Relaxed point defects in K4Bi3SbO12 (R3)

Each is one defect in a periodic cell, named by the atoms that it adds and removes. Nearby atoms may have rearranged, and its site needn't be the most stable one. Unless it was free, the lattice is the bulk crystal's, which may come from another functional.

One Bi vacancy (Bi8K12O36Sb3, charge -5), loosely relaxed in r2SCAN:
59
Lattice="-8.4272 -4.8655 0 -8.4272 4.8655 0 0 3.2436 -12.192" pbc="T T T"
K -5.623 0.008 -11.962
K -11.232 -0.018 -11.886
O -9.065 0.052 -10.374
O -6.745 1.834 -10.355
O -12.361 1.872 -10.416
O -15.079 2.994 -10.394
O -9.453 2.994 -10.36
O -3.87 2.97 -10.377
O -11.902 4.908 -10.36
O -6.27 4.908 -10.41
O -9.548 6.726 -10.378
Bi -8.411 -1.616 -9.246
Bi -11.233 3.237 -9.246
Bi -5.642 3.251 -9.246
Bi -14.051 1.625 -9.126
Bi -8.435 1.625 -9.068
Bi -2.817 1.624 -9.082
O -10.216 1.842 -7.954
O -5.044 4.834 -7.953
O -7.756 -0.03 -7.944
O -15.771 1.944 -7.944
O -4.56 1.97 -7.913
O -12.897 2.938 -7.945
O -7.343 3.039 -7.94
O -1.643 2.965 -7.918
O -10.669 4.808 -7.906
K -11.378 -0.16 -6.4
K -5.413 -0.035 -6.416
K -8.5 5.06 -6.417
K -8.303 -1.298 -5.451
K -11 2.984 -5.44
K -5.987 3.175 -5.446
O -15.27 0.374 -4.255
O -6.405 1.086 -4.25
O -8.947 3.624 -4.254
O -12.084 -1.58 -4.159
O -6.086 -1.548 -4.25
O -9.904 0.1 -4.239
O -3.845 0.083 -4.185
O -12.324 1.197 -4.232
O -0.962 1.492 -4.188
Bi -2.81 1.619 -3.189
Bi -14.042 1.624 -3.136
Sb -11.281 -0.016 -2.929
Sb -5.591 -0.031 -2.94
Sb -8.413 4.907 -2.947
O -7.378 -3.356 -1.949
O -4.861 -1.662 -1.933
O -13.063 0.177 -1.928
O -1.622 0.457 -1.86
O -10.848 -1.649 -1.838
O -4.392 1.151 -1.847
O -6.931 0.144 -1.593
O -10.459 1.052 -1.58
O -7.878 3.674 -1.593
K -5.64 3.045 -0.659
K -8.582 -1.476 -0.638
K -11.062 3.298 -0.648
K -8.424 1.641 -0.088

One Bi vacancy (Bi8K12O36Sb3, charge -3, atomic moments summing to 1.7 μB), loosely relaxed in r2SCAN:
59
Lattice="-8.4272 -4.8655 0 -8.4272 4.8655 0 0 3.2436 -12.192" pbc="T T T"
K -8.429 4.878 -12.187
K -11.233 -0.013 -11.852
K -5.619 -0.002 -11.903
O -9.052 0.046 -10.374
O -12.371 1.888 -10.413
O -6.748 1.857 -10.362
O -15.107 2.961 -10.402
O -9.469 2.98 -10.368
O -3.873 2.958 -10.375
O -11.872 4.908 -10.373
O -6.258 4.898 -10.405
O -9.553 6.735 -10.379
Bi -8.417 -1.618 -9.24
Bi -11.236 3.24 -9.243
Bi -5.634 3.248 -9.238
Bi -14.054 1.623 -9.124
Bi -8.434 1.626 -9.077
Bi -2.816 1.623 -9.089
O -10.203 1.872 -7.951
O -12.903 2.947 -7.951
O -7.78 -0.031 -7.942
O -15.771 1.949 -7.942
O -4.552 1.96 -7.92
O -7.326 3.015 -7.937
O -1.653 2.96 -7.925
O -10.667 4.818 -7.917
O -5.045 4.834 -7.95
K -8.484 5.014 -6.457
K -11.342 -0.117 -6.435
K -5.464 -0.027 -6.445
K -8.318 -1.354 -5.47
K -11.036 3.023 -5.455
K -5.933 3.195 -5.461
O -12.022 -1.569 -4.18
O -6.085 -1.54 -4.236
O -9.858 0.126 -4.179
O -3.88 0.124 -4.198
O -15.279 0.384 -4.249
O -6.441 1.122 -4.177
O -12.321 1.194 -4.223
O -0.982 1.447 -4.207
O -8.946 3.587 -4.206
Bi -2.81 1.619 -3.165
Bi -14.04 1.626 -3.124
Sb -8.421 4.954 -2.961
Sb -5.546 -0.051 -2.94
Sb -11.314 -0.037 -2.935
O -7.358 -3.411 -1.908
O -4.905 -1.658 -1.888
O -13.038 0.203 -1.896
O -1.61 0.462 -1.85
O -10.852 -1.64 -1.83
O -4.392 1.142 -1.83
O -6.991 0.208 -1.701
O -10.38 1.075 -1.68
O -7.911 3.582 -1.713
K -5.654 3.052 -0.654
K -8.565 -1.486 -0.638
K -11.067 3.297 -0.641

One Bi vacancy (Bi8K12O36Sb3, charge -1, atomic moments summing to 3.3 μB), loosely relaxed in r2SCAN:
59
Lattice="-8.4272 -4.8655 0 -8.4272 4.8655 0 0 3.2436 -12.192" pbc="T T T"
K -8.433 4.861 -12.067
K -11.237 0.015 -11.796
K -5.608 0.005 -11.848
O -9.032 0.044 -10.388
O -12.385 1.905 -10.403
O -6.756 1.885 -10.381
O -15.109 2.943 -10.405
O -3.871 2.949 -10.373
O -9.485 2.962 -10.38
O -11.849 4.913 -10.38
O -6.244 4.902 -10.395
O -9.556 6.736 -10.382
Bi -8.417 -1.621 -9.251
Bi -11.238 3.246 -9.242
Bi -5.628 3.246 -9.239
Bi -14.056 1.625 -9.105
Bi -8.43 1.624 -9.087
Bi -2.811 1.622 -9.083
O -7.805 -0.037 -7.947
O -10.184 1.905 -7.949
O -15.776 1.952 -7.937
O -4.543 1.962 -7.92
O -12.901 2.949 -7.938
O -7.301 2.975 -7.927
O -1.645 2.954 -7.93
O -10.667 4.82 -7.916
O -5.063 4.831 -7.934
K -11.304 -0.064 -6.529
K -5.543 -0.003 -6.498
K -8.447 4.929 -6.51
K -8.31 -1.52 -5.582
K -11.178 3.123 -5.564
K -5.808 3.165 -5.502
O -11.881 -1.545 -4.228
O -6.083 -1.538 -4.25
O -9.811 0.019 -4.195
O -3.924 0.2 -4.211
O -15.28 0.311 -4.21
O -12.288 1.191 -4.23
O -0.998 1.347 -4.217
O -6.553 1.164 -4.084
O -9.104 3.571 -4.116
Bi -14.034 1.629 -3.135
Bi -2.802 1.619 -3.126
Sb -5.542 -0.043 -2.96
Sb -11.331 -0.039 -2.942
Sb -8.419 4.975 -2.93
O -7.318 -3.466 -1.872
O -4.934 -1.64 -1.897
O -12.994 0.24 -1.875
O -10.815 -1.598 -1.827
O -7.065 0.249 -1.806
O -1.585 0.487 -1.802
O -10.348 1.183 -1.782
O -4.406 1.159 -1.825
O -7.92 3.521 -1.736
K -8.504 -1.53 -0.585
K -5.633 3.089 -0.586
K -11.125 3.343 -0.562

One Bi vacancy (Bi8K12O36Sb3, charge -2, atomic moments summing to 0.8 μB), loosely relaxed in r2SCAN:
59
Lattice="-8.4272 -4.8655 0 -8.4272 4.8655 0 0 3.2436 -12.192" pbc="T T T"
K -8.43 4.876 -12.179
K -5.619 0 -11.88
K -11.234 -0.011 -11.827
O -9.043 0.045 -10.377
O -12.376 1.895 -10.41
O -6.754 1.874 -10.366
O -3.876 2.947 -10.379
O -15.114 2.95 -10.399
O -9.476 2.977 -10.37
O -11.859 4.908 -10.374
O -6.255 4.899 -10.401
O -9.552 6.737 -10.381
Bi -8.423 -1.616 -9.238
Bi -11.238 3.237 -9.24
Bi -5.627 3.251 -9.237
Bi -14.05 1.622 -9.119
Bi -8.436 1.624 -9.08
Bi -2.813 1.627 -9.092
O -7.788 -0.03 -7.94
O -10.196 1.883 -7.949
O -15.769 1.955 -7.943
O -4.546 1.961 -7.922
O -12.903 2.948 -7.947
O -7.317 3.002 -7.937
O -1.653 2.957 -7.926
O -10.672 4.821 -7.922
O -5.044 4.835 -7.947
K -11.328 -0.107 -6.452
K -5.483 -0.015 -6.458
K -8.481 4.995 -6.471
K -8.323 -1.365 -5.462
K -11.052 3.036 -5.451
K -5.918 3.188 -5.447
O -15.293 0.394 -4.258
O -11.995 -1.574 -4.188
O -6.065 -1.54 -4.246
O -3.885 0.147 -4.199
O -12.331 1.171 -4.234
O -0.995 1.435 -4.207
O -9.83 0.144 -4.119
O -6.473 1.136 -4.11
O -8.963 3.559 -4.142
Bi -14.043 1.623 -3.13
Bi -2.808 1.621 -3.139
Sb -8.422 4.987 -2.964
Sb -11.346 -0.057 -2.941
Sb -5.518 -0.069 -2.947
O -7.345 -3.424 -1.893
O -4.92 -1.665 -1.879
O -13.033 0.219 -1.882
O -10.868 -1.632 -1.811
O -7.029 0.225 -1.789
O -1.594 0.475 -1.828
O -10.337 1.099 -1.779
O -4.39 1.123 -1.812
O -7.905 3.534 -1.807
K -5.659 3.06 -0.655
K -8.556 -1.488 -0.643
K -11.07 3.289 -0.648

One Sb vacancy (Bi9K12O36Sb2, charge -5), loosely relaxed in r2SCAN:
59
Lattice="-8.4272 -4.8655 0 -8.4272 4.8655 0 0 3.2436 -12.192" pbc="T T T"
K -11.468 0.082 -11.898
K -5.423 0.163 -11.911
K -8.38 4.627 -11.899
O -9.1 0.042 -10.358
O -6.779 1.886 -10.375
O -3.861 2.906 -10.382
O -6.206 4.922 -10.38
O -9.517 6.687 -10.357
O -12.388 1.928 -10.332
O -9.511 2.923 -10.331
O -15.058 3.021 -10.345
O -11.81 4.897 -10.325
Bi -8.42 -1.618 -9.255
Bi -11.234 3.239 -9.159
Bi -5.608 3.238 -9.233
Bi -8.441 1.614 -9.053
Bi -2.786 1.621 -9.052
Bi -14.053 1.628 -9.049
O -15.837 1.881 -7.958
O -1.683 3.047 -7.963
O -4.953 4.815 -7.953
O -7.777 -0.052 -7.938
O -10.198 1.867 -7.904
O -4.563 1.893 -7.929
O -12.927 2.988 -7.869
O -7.298 3.003 -7.94
O -10.594 4.829 -7.888
K -11.244 -0.002 -6.294
K -5.622 0.017 -6.339
K -8.418 4.851 -6.195
K -8.303 -1.784 -5.496
K -5.811 3.22 -5.483
K -11.158 3.441 -5.456
O -14.825 0.699 -4.79
O -1.591 1.398 -4.767
O -8.84 2.757 -4.781
O -12.049 -1.421 -4.099
O -6.188 -1.434 -4.122
O -9.596 -0.007 -4.083
O -4.094 0.252 -4.128
O -6.583 1.226 -4.108
O -12.053 1.418 -4.093
Bi -14.033 1.615 -3.164
Bi -8.449 1.614 -3.153
Bi -2.806 1.646 -3.16
Sb -11.241 -0.001 -2.916
Sb -5.619 0.005 -2.853
O -4.872 -1.53 -1.851
O -10.775 -1.549 -1.811
O -7.31 0.138 -1.832
O -12.826 0.356 -1.825
O -10.139 1.177 -1.81
O -4.648 1.398 -1.833
O -1.778 0.639 -1.737
O -15.413 1.239 -1.739
O -8.113 3.01 -1.731
K -8.525 -1.977 -0.72
K -10.863 3.346 -0.718
K -5.9 3.505 -0.723

One Sb vacancy (Bi9K12O36Sb2, charge -3, atomic moments summing to 1.6 μB), loosely relaxed in r2SCAN:
59
Lattice="-8.4272 -4.8655 0 -8.4272 4.8655 0 0 3.2436 -12.192" pbc="T T T"
K -11.364 0.068 -11.814
K -5.483 0.066 -11.83
K -8.425 4.72 -11.822
O -9.062 0.041 -10.37
O -12.394 1.937 -10.353
O -6.774 1.89 -10.389
O -9.521 2.901 -10.356
O -3.871 2.905 -10.391
O -15.077 2.983 -10.357
O -11.793 4.9 -10.351
O -6.194 4.919 -10.394
O -9.541 6.724 -10.372
Bi -8.421 -1.62 -9.249
Bi -11.235 3.243 -9.176
Bi -5.614 3.238 -9.246
Bi -14.047 1.622 -9.06
Bi -8.433 1.615 -9.065
Bi -2.793 1.625 -9.065
O -15.821 1.887 -7.961
O -7.301 3.01 -7.96
O -1.684 3.033 -7.962
O -4.966 4.81 -7.959
O -7.788 -0.049 -7.938
O -10.182 1.895 -7.914
O -4.568 1.897 -7.945
O -12.921 2.981 -7.885
O -10.599 4.834 -7.91
K -5.622 0.009 -6.357
K -11.241 0.01 -6.33
K -8.418 4.859 -6.263
K -8.322 -1.806 -5.525
K -5.841 3.231 -5.52
K -11.113 3.457 -5.495
O -14.879 0.691 -4.75
O -1.557 1.348 -4.706
O -8.8 2.819 -4.738
O -12.075 -1.403 -4.1
O -6.242 -1.421 -4.09
O -9.59 -0.021 -4.082
O -4.086 0.192 -4.091
O -6.547 1.251 -4.076
O -12.014 1.445 -4.089
Bi -13.994 1.627 -3.225
Bi -8.448 1.605 -3.186
Bi -2.834 1.66 -3.199
Sb -11.235 0.001 -2.921
Sb -5.624 0.001 -2.834
O -10.794 -1.577 -1.824
O -5.03 -1.603 -1.8
O -7.291 0.279 -1.785
O -12.849 0.384 -1.849
O -10.104 1.174 -1.814
O -4.528 1.295 -1.783
O -1.717 0.611 -1.734
O -15.474 1.198 -1.744
O -8.121 3.087 -1.729
K -8.505 -1.835 -0.698
K -10.995 3.302 -0.706
K -5.795 3.398 -0.711

One Sb vacancy (Bi9K12O36Sb2, charge -1, atomic moments summing to 3.2 μB), loosely relaxed in r2SCAN:
59
Lattice="-8.4272 -4.8655 0 -8.4272 4.8655 0 0 3.2436 -12.192" pbc="T T T"
K -11.332 0.07 -11.795
K -5.467 0.071 -11.773
K -8.472 4.743 -11.757
O -6.788 1.896 -10.385
O -9.532 2.88 -10.35
O -3.879 2.92 -10.396
O -11.761 4.896 -10.367
O -6.216 4.924 -10.384
O -9.545 6.754 -10.377
O -9.073 0.037 -10.346
O -12.393 1.934 -10.348
O -15.087 2.988 -10.345
Bi -8.424 -1.62 -9.225
Bi -11.236 3.247 -9.17
Bi -5.625 3.242 -9.248
Bi -14.05 1.628 -9.059
Bi -2.8 1.628 -9.081
Bi -8.436 1.614 -9.05
O -7.828 -0.046 -7.904
O -15.797 1.92 -7.924
O -10.158 1.945 -7.868
O -4.563 1.919 -7.949
O -12.908 2.959 -7.872
O -7.289 2.979 -7.931
O -1.672 2.982 -7.926
O -10.639 4.845 -7.894
O -5.016 4.814 -7.934
K -5.621 0.006 -6.451
K -11.25 0.004 -6.447
K -8.414 4.862 -6.443
K -8.349 -1.724 -5.568
K -5.76 3.177 -5.565
K -11.175 3.418 -5.53
O -1.451 1.273 -4.619
O -15.044 0.551 -4.534
O -8.795 2.994 -4.531
O -11.958 -1.451 -4.173
O -4.108 0.26 -4.152
O -12.129 1.36 -4.161
O -6.207 -1.477 -4.124
O -9.615 0.118 -4.148
O -6.625 1.205 -4.102
Bi -8.431 1.511 -3.058
Bi -13.976 1.652 -3.136
Bi -2.878 1.664 -3.14
Sb -11.255 -0.008 -2.951
Sb -5.615 -0.014 -2.871
O -1.48 0.583 -2.126
O -12.896 0.31 -1.88
O -10.773 -1.557 -1.838
O -4.963 -1.595 -1.823
O -7.261 0.213 -1.764
O -10.17 1.191 -1.82
O -4.547 1.262 -1.781
O -8.098 3.101 -1.809
O -7.091 -3.609 -1.722
K -10.885 3.471 -0.752
K -8.521 -1.779 -0.554
K -5.807 3.334 -0.608

One Sb vacancy (Bi9K12O36Sb2, charge -4, atomic moments summing to 0.8 μB), loosely relaxed in r2SCAN:
59
Lattice="-8.4272 -4.8655 0 -8.4272 4.8655 0 0 3.2436 -12.192" pbc="T T T"
K -11.415 0.07 -11.87
K -5.445 0.11 -11.851
K -8.411 4.678 -11.848
O -9.08 0.044 -10.363
O -6.779 1.888 -10.384
O -3.868 2.901 -10.387
O -6.2 4.921 -10.385
O -9.531 6.71 -10.364
O -12.388 1.929 -10.338
O -9.512 2.91 -10.339
O -15.064 3.002 -10.348
O -11.791 4.899 -10.339
Bi -8.419 -1.617 -9.253
Bi -11.233 3.241 -9.165
Bi -5.611 3.235 -9.243
Bi -14.047 1.624 -9.05
Bi -8.435 1.612 -9.056
Bi -2.791 1.623 -9.055
O -15.827 1.884 -7.962
O -7.3 3.013 -7.956
O -1.682 3.042 -7.967
O -4.962 4.806 -7.959
O -7.782 -0.051 -7.934
O -10.187 1.883 -7.905
O -4.571 1.893 -7.94
O -12.919 2.98 -7.872
O -10.596 4.831 -7.901
K -11.252 -0.004 -6.301
K -5.618 -0.001 -6.338
K -8.417 4.869 -6.228
K -8.319 -1.803 -5.518
K -5.821 3.209 -5.507
K -11.131 3.476 -5.476
O -14.809 0.709 -4.805
O -1.655 1.405 -4.808
O -8.812 2.786 -4.767
O -12.078 -1.407 -4.065
O -6.244 -1.43 -4.079
O -9.6 -0.03 -4.088
O -4.104 0.206 -4.084
O -6.571 1.225 -4.099
O -12.004 1.447 -4.078
Bi -13.994 1.618 -3.214
Bi -8.452 1.586 -3.207
Bi -2.81 1.64 -3.161
Sb -11.233 -0.001 -2.907
Sb -5.632 0.007 -2.828
O -4.993 -1.576 -1.802
O -10.788 -1.54 -1.795
O -7.332 0.215 -1.812
O -12.819 0.402 -1.822
O -1.748 0.648 -1.757
O -10.1 1.203 -1.827
O -4.634 1.359 -1.802
O -15.413 1.154 -1.745
O -8.081 3.042 -1.738
K -8.516 -1.951 -0.729
K -10.938 3.361 -0.733
K -5.798 3.457 -0.691

One Sb vacancy (Bi9K12O36Sb2, charge -2, atomic moments summing to 0.8 μB), loosely relaxed in r2SCAN:
59
Lattice="-8.4272 -4.8655 0 -8.4272 4.8655 0 0 3.2436 -12.192" pbc="T T T"
K -11.387 0.069 -11.836
K -5.476 0.091 -11.84
K -8.415 4.702 -11.828
O -9.081 0.032 -10.356
O -6.773 1.894 -10.382
O -9.521 2.903 -10.353
O -3.87 2.92 -10.383
O -15.082 2.994 -10.354
O -11.791 4.896 -10.354
O -6.207 4.916 -10.381
O -9.531 6.721 -10.364
O -12.388 1.933 -10.347
Bi -8.42 -1.623 -9.23
Bi -11.232 3.245 -9.171
Bi -5.615 3.242 -9.232
Bi -14.05 1.629 -9.065
Bi -8.435 1.616 -9.068
Bi -2.796 1.621 -9.072
O -7.81 -0.044 -7.927
O -15.805 1.901 -7.937
O -10.161 1.925 -7.889
O -4.557 1.914 -7.938
O -12.912 2.969 -7.882
O -7.295 2.989 -7.937
O -1.671 2.99 -7.935
O -10.62 4.839 -7.894
O -4.998 4.821 -7.938
K -11.238 0.004 -6.421
K -5.621 0.013 -6.421
K -8.421 4.854 -6.328
K -8.327 -1.798 -5.503
K -5.802 3.236 -5.502
K -11.144 3.429 -5.483
O -15.033 0.612 -4.526
O -1.419 1.262 -4.485
O -8.813 2.992 -4.493
O -11.982 -1.434 -4.179
O -6.167 -1.449 -4.151
O -9.61 0.062 -4.167
O -4.095 0.275 -4.154
O -12.09 1.377 -4.175
O -6.61 1.21 -4.137
Bi -13.948 1.669 -3.154
Bi -8.435 1.513 -3.122
Bi -2.901 1.684 -3.133
Sb -11.237 0.002 -2.966
Sb -5.622 0 -2.887
O -12.83 0.352 -1.867
O -10.769 -1.548 -1.847
O -4.926 -1.543 -1.838
O -7.291 0.172 -1.818
O -1.723 0.595 -1.843
O -15.467 1.217 -1.828
O -10.138 1.182 -1.843
O -4.627 1.355 -1.822
O -8.096 3.071 -1.821
K -8.51 -1.912 -0.67
K -10.93 3.334 -0.684
K -5.845 3.451 -0.683

One interstitial O atom (Bi9K12O37Sb3, charge -2), loosely relaxed in r2SCAN:
61
Lattice="-8.4272 -4.8655 0 -8.4272 4.8655 0 0 3.2436 -12.192" pbc="T T T"
K -11.203 -0.052 -11.887
K -8.366 4.89 -11.78
K -5.382 0.098 -11.604
O -12.284 1.888 -10.364
O -3.814 2.903 -10.377
O -15.027 2.982 -10.368
O -11.64 4.904 -10.363
O -6.147 4.908 -10.378
O -9.5 6.787 -10.378
O -9.03 0.077 -10.321
O -6.709 1.895 -10.321
O -9.38 2.981 -10.297
Bi -8.358 -1.604 -9.233
Bi -11.155 3.236 -9.187
Bi -5.542 3.252 -9.206
Bi -13.982 1.632 -9.074
Bi -8.369 1.627 -9.005
Bi -2.728 1.631 -9.036
O -7.784 -0.054 -7.879
O -15.744 1.91 -7.937
O -4.475 1.949 -7.892
O -7.19 2.947 -7.858
O -12.864 2.998 -7.914
O -1.577 2.964 -7.89
O -10.616 4.829 -7.86
O -4.957 4.841 -7.897
O -10.103 1.951 -7.845
K -11.157 -0.017 -6.479
K -5.607 0.053 -6.51
K -8.405 4.831 -6.545
K -8.345 -1.75 -5.594
K -11.336 3.251 -5.6
K -5.655 3.33 -5.557
O -1.156 1.141 -4.364
O -4.113 0.325 -4.315
O -9.062 3.176 -4.342
O -11.844 -1.494 -4.228
O -6.191 -1.44 -4.197
O -9.562 0.094 -4.184
O -12.094 1.215 -4.163
O -6.628 1.3 -4.213
O -7.01 5.087 -4.079
Bi -2.877 1.606 -3.21
Bi -8.411 1.527 -3.141
Sb -8.668 4.699 -3.108
Sb -5.607 0.014 -2.98
Bi -13.96 1.615 -3.038
Sb -11.168 -0.066 -2.945
O -1.996 -0.014 -2.165
O -10.576 -1.701 -1.935
O -4.586 1.397 -1.949
O -8.027 3.232 -1.912
O -4.977 -1.444 -1.823
O -7.218 0.325 -1.845
O -10.026 1.129 -1.819
O -8.252 -3.681 -1.686
O -12.659 0.285 -1.733
O -15.296 1.046 -1.265
K -5.72 3.371 -0.561
K -11.182 3.089 -0.496
K -8.358 -1.511 -0.397

One interstitial O atom (Bi9K12O37Sb3, charge -1, atomic moments summing to 0.8 μB), loosely relaxed in r2SCAN:
61
Lattice="-8.4272 -4.8655 0 -8.4272 4.8655 0 0 3.2436 -12.192" pbc="T T T"
K -11.214 -0.052 -11.87
K -8.363 4.888 -11.773
K -5.405 0.119 -11.58
O -12.289 1.894 -10.358
O -3.825 2.902 -10.367
O -15.034 2.978 -10.365
O -11.649 4.906 -10.355
O -6.144 4.914 -10.373
O -9.505 6.787 -10.368
O -9.018 0.079 -10.325
O -6.722 1.926 -10.325
O -9.396 2.982 -10.295
Bi -8.363 -1.6 -9.23
Bi -11.16 3.241 -9.182
Bi -5.548 3.26 -9.196
Bi -13.984 1.636 -9.075
Bi -8.373 1.634 -9.007
Bi -2.733 1.634 -9.032
O -7.785 -0.046 -7.886
O -15.733 1.932 -7.933
O -10.108 1.951 -7.851
O -4.478 1.958 -7.888
O -12.862 2.992 -7.914
O -7.197 2.952 -7.858
O -1.579 2.963 -7.89
O -10.621 4.832 -7.858
O -4.973 4.848 -7.894
K -8.394 4.856 -6.554
K -11.173 -0.023 -6.496
K -5.599 0.037 -6.516
K -8.36 -1.727 -5.596
K -11.299 3.244 -5.606
K -5.671 3.309 -5.549
O -9.004 3.197 -4.352
O -4.108 0.29 -4.302
O -1.136 1.141 -4.347
O -11.844 -1.509 -4.23
O -6.194 -1.507 -4.173
O -9.595 0.13 -4.209
O -12.155 1.206 -4.185
O -6.639 1.238 -4.229
O -15.382 0.262 -4.045
Bi -2.876 1.59 -3.204
Bi -8.41 1.526 -3.145
Sb -8.646 4.705 -3.098
Sb -11.177 -0.073 -2.96
Sb -5.605 -0.006 -2.977
Bi -13.941 1.615 -3.041
O -1.966 -0.001 -2.143
O -10.602 -1.696 -1.932
O -7.224 0.297 -1.856
O -4.588 1.369 -1.943
O -8.007 3.229 -1.913
O -4.956 -1.488 -1.843
O -12.694 0.292 -1.77
O -10.047 1.137 -1.84
O -8.216 -3.663 -1.69
O -15.252 1.088 -1.324
K -11.166 3.094 -0.479
K -5.704 3.363 -0.549
K -8.398 -1.502 -0.385

One interstitial Bi atom (Bi10K12O36Sb3, charge +5), loosely relaxed in r2SCAN:
61
Lattice="-8.4272 -4.8655 0 -8.4272 4.8655 0 0 3.2436 -12.192" pbc="T T T"
Bi -11.234 3.242 -12.145
K -5.774 0.14 -11.663
K -2.845 4.66 -11.659
K -8.231 4.933 -11.662
O -12.306 2.092 -10.664
O -9.701 2.894 -10.664
O -11.698 4.746 -10.66
O -6.903 2.122 -10.499
O -3.999 2.699 -10.504
O -5.954 4.923 -10.494
O -8.972 0.061 -10.408
O -15.113 2.892 -10.397
O -9.609 6.794 -10.41
Bi -5.613 3.244 -9.264
Bi -8.428 -1.622 -9.237
Bi -14.143 1.577 -9.086
Bi -8.343 1.569 -9.093
Bi -2.807 1.716 -9.101
Bi -11.235 3.241 -9.132
O -7.769 -0.061 -7.951
O -15.851 1.873 -7.958
O -10.099 1.943 -8.012
O -4.57 1.892 -7.989
O -12.917 2.885 -8
O -7.303 3.006 -7.981
O -1.699 3.049 -7.965
O -4.966 4.826 -7.983
O -10.692 4.875 -8.009
K -11.225 0.036 -6.501
K -5.589 -0.019 -6.494
K -8.467 4.849 -6.471
K -8.475 -1.582 -5.617
K -5.555 3.271 -5.625
K -11.254 3.16 -5.535
O -6.256 -1.479 -4.176
O -4 0.184 -4.165
O -6.563 1.313 -4.169
O -15.258 0.233 -4.135
O -0.993 1.29 -4.121
O -9.038 3.364 -4.127
O -11.737 -1.541 -4.009
O -9.654 0.36 -4.014
O -12.326 1.211 -3.999
Bi -2.809 1.503 -3.066
Bi -14.163 1.692 -3.076
Bi -8.302 1.686 -3.079
Sb -5.613 0.004 -2.957
Sb -11.235 0.002 -2.906
Sb -8.431 4.868 -2.904
O -5.142 -1.587 -1.816
O -7.236 0.366 -1.824
O -4.484 1.215 -1.813
O -1.572 0.44 -1.741
O -15.681 1.129 -1.739
O -8.032 3.282 -1.744
O -10.811 -1.47 -1.515
O -12.713 0.368 -1.504
O -10.172 1.093 -1.506
K -8.286 -1.704 -0.589
K -2.812 -1.465 -0.593
K -5.76 3.171 -0.586

One interstitial Sb atom (Bi9K12O36Sb4, charge +5), loosely relaxed in r2SCAN:
61
Lattice="-8.4272 -4.8655 0 -8.4272 4.8655 0 0 3.2436 -12.192" pbc="T T T"
Sb -11.234 3.24 -12.186
K -5.758 0.133 -11.675
K -2.842 4.676 -11.669
K -8.244 4.918 -11.677
O -12.312 2.163 -10.849
O -9.762 2.847 -10.849
O -11.631 4.714 -10.847
O -6.909 2.132 -10.523
O -4.005 2.686 -10.528
O -5.945 4.924 -10.513
O -8.956 0.051 -10.423
O -15.121 2.891 -10.408
O -9.601 6.804 -10.426
Bi -11.236 3.239 -9.28
Bi -5.614 3.243 -9.283
Bi -8.427 -1.624 -9.24
Bi -14.152 1.575 -9.106
Bi -8.336 1.563 -9.117
Bi -2.799 1.722 -9.131
O -10.124 1.95 -8.115
O -12.894 2.898 -8.1
O -10.685 4.847 -8.116
O -15.843 1.878 -7.955
O -4.563 1.89 -8.013
O -7.303 3.004 -7.999
O -1.701 3.04 -7.969
O -4.959 4.828 -8.003
O -7.784 -0.055 -7.95
K -5.576 -0.038 -6.53
K -11.206 0.053 -6.511
K -8.49 4.845 -6.501
K -8.481 -1.572 -5.612
K -11.266 3.146 -5.57
K -5.534 3.275 -5.637
O -6.245 -1.485 -4.207
O -15.257 0.236 -4.157
O -3.994 0.184 -4.19
O -6.562 1.308 -4.203
O -9.038 3.361 -4.152
O -1.001 1.284 -4.141
O -11.736 -1.527 -3.956
O -9.664 0.354 -3.963
O -12.312 1.208 -3.949
Bi -2.813 1.495 -3.074
Bi -14.167 1.695 -3.087
Bi -8.288 1.688 -3.099
Sb -5.611 0.001 -2.984
Sb -8.43 4.865 -2.927
Sb -11.235 0.003 -2.833
O -5.15 -1.583 -1.834
O -7.231 0.366 -1.85
O -1.564 0.448 -1.755
O -15.677 1.118 -1.755
O -4.488 1.207 -1.833
O -8.041 3.281 -1.764
O -10.851 -1.441 -1.404
O -12.668 0.383 -1.397
O -10.181 1.042 -1.396
K -8.293 -1.705 -0.613
K -5.757 3.176 -0.607
K -11.235 3.392 -0.618

One interstitial Sb atom (Bi9K12O36Sb4, charge +4, atomic moments summing to 0.8 μB), loosely relaxed in r2SCAN:
61
Lattice="-8.4272 -4.8655 0 -8.4272 4.8655 0 0 3.2436 -12.192" pbc="T T T"
K -5.754 0.129 -11.681
K -2.839 4.682 -11.676
K -8.248 4.918 -11.681
O -12.314 2.164 -10.85
O -9.76 2.845 -10.848
O -11.628 4.717 -10.845
O -6.895 2.122 -10.512
O -3.999 2.706 -10.525
O -5.959 4.918 -10.506
O -8.96 0.049 -10.436
O -15.123 2.892 -10.42
O -9.6 6.81 -10.439
Bi -8.425 -1.619 -9.256
Bi -11.236 3.238 -9.259
Bi -5.607 3.243 -9.272
Bi -14.141 1.581 -9.108
Bi -8.346 1.561 -9.117
Bi -2.801 1.714 -9.133
O -10.128 1.931 -8.095
O -12.908 2.914 -8.079
O -10.661 4.855 -8.102
O -7.767 -0.061 -7.963
O -15.851 1.87 -7.974
O -4.564 1.887 -8.002
O -7.299 3 -7.993
O -1.699 3.047 -7.985
O -4.965 4.826 -7.992
K -11.213 0.043 -6.509
K -5.585 -0.026 -6.508
K -8.479 4.846 -6.495
K -8.469 -1.588 -5.624
K -11.257 3.171 -5.573
K -5.558 3.268 -5.63
O -6.251 -1.481 -4.186
O -15.262 0.233 -4.156
O -4 0.186 -4.171
O -6.565 1.311 -4.176
O -9.038 3.365 -4.151
O -0.996 1.287 -4.14
O -11.766 -1.521 -3.986
O -9.658 0.319 -3.995
O -12.289 1.229 -3.979
Bi -2.814 1.512 -3.065
Bi -14.149 1.687 -3.078
Bi -8.312 1.675 -3.082
Sb -5.615 0.001 -2.962
Sb -11.235 0.002 -2.872
Sb -8.432 4.866 -2.927
O -5.144 -1.577 -1.817
O -7.227 0.362 -1.824
O -1.566 0.435 -1.754
O -15.687 1.118 -1.753
O -4.491 1.201 -1.811
O -8.034 3.288 -1.761
O -10.848 -1.445 -1.442
O -12.671 0.383 -1.433
O -10.178 1.045 -1.433
K -8.293 -1.706 -0.609
K -5.757 3.178 -0.606
K -11.234 3.391 -0.615
Sb -11.233 -0.003 -0.001
